Relaxed structures: Si0.15625Ge0.84375/Si0.1875Ge0.8125 on Si(001)

Each layer is strained to the substrate's lattice, and an alloy is one quasirandom cell.

A superlattice of the two layers (Ge79Si17), relaxed in r2SCAN:
96
Lattice="7.682 0 0 0 7.682 0 0 0 34.4238" pbc="T T T"
Ge 3.846 0.006 0.735
Si 7.674 0.014 0.728
Ge 3.854 3.836 0.721
Ge 7.669 3.83 0.715
Ge 1.888 0.001 2.143
Ge 5.791 0.043 2.169
Ge 1.916 3.842 2.152
Ge 5.765 3.8 2.191
Ge 1.932 1.92 3.608
Si 5.75 1.916 3.627
Ge 1.904 5.764 3.595
Ge 5.777 5.767 3.586
Si 3.861 1.917 4.995
Ge 7.659 1.921 5.049
Ge 3.843 5.765 5.014
Ge 7.679 5.761 5.071
Ge 3.844 0.031 6.431
Ge 3.844 3.81 6.431
Si 7.679 0.005 6.455
Si 7.678 3.836 6.454
Ge 1.897 0.007 7.864
Ge 5.785 0.004 7.868
Ge 1.892 3.834 7.868
Ge 5.789 3.837 7.873
Ge 1.906 1.918 9.326
Ge 5.775 1.918 9.327
Ge 1.909 5.764 9.321
Ge 5.771 5.764 9.322
Ge 3.84 1.922 10.753
Ge 7.681 1.895 10.798
Ge 3.843 5.759 10.759
Ge 7.678 5.787 10.805
Ge 3.844 0.003 12.202
Si 7.675 0.008 12.223
Ge 3.842 3.837 12.211
Ge 7.679 3.833 12.233
Ge 1.899 0.008 13.627
Ge 5.779 0.027 13.651
Ge 1.928 3.832 13.67
Ge 5.752 3.811 13.682
Ge 1.946 1.905 15.122
Si 5.735 1.91 15.099
Ge 1.92 5.776 15.086
Ge 5.761 5.768 15.09
Si 3.877 1.903 16.514
Ge 7.642 1.911 16.507
Ge 0.003 5.769 16.535
Ge 3.838 5.776 16.539
Ge 3.847 3.805 17.933
Ge 3.872 0.033 17.98
Ge 7.654 0.006 17.989
Ge 7.678 3.833 17.955
Ge 1.919 0.04 19.416
Ge 1.922 3.8 19.395
Ge 5.761 3.863 19.403
Si 5.765 7.662 19.413
Si 1.91 1.929 20.842
Ge 5.772 1.896 20.807
Ge 1.917 5.753 20.815
Si 5.767 5.784 20.798
Ge 3.824 1.925 22.226
Ge 3.875 5.759 22.219
Ge 0.016 1.925 22.274
Ge 7.65 5.759 22.256
Ge 3.874 3.843 23.683
Si 7.655 3.845 23.679
Si -0.001 7.679 23.659
Ge 3.841 7.681 23.663
Ge 5.79 0.003 25.08
Ge 1.894 3.846 25.081
Si 5.791 3.839 25.081
Ge 1.891 7.677 25.079
Ge 1.913 1.917 26.536
Ge 5.772 1.949 26.507
Ge 5.771 5.734 26.508
Ge 1.913 5.765 26.537
Ge 3.855 1.922 27.969
Ge 7.671 1.92 27.985
Ge 3.847 5.759 27.967
Ge 7.678 5.761 27.983
Ge 0.001 3.842 29.428
Ge 3.84 3.843 29.426
Ge 3.875 7.679 29.427
Ge 7.65 7.68 29.44
Ge 1.924 0.022 30.86
Ge 1.917 3.818 30.884
Ge 5.765 3.869 30.879
Si 5.76 7.656 30.865
Si 1.919 1.911 32.286
Ge 5.763 1.888 32.264
Ge 1.917 5.77 32.307
Si 5.767 5.794 32.27
Ge 0.022 1.887 33.704
Ge 3.819 1.914 33.693
Ge 3.882 5.769 33.705
Ge 7.642 5.798 33.73
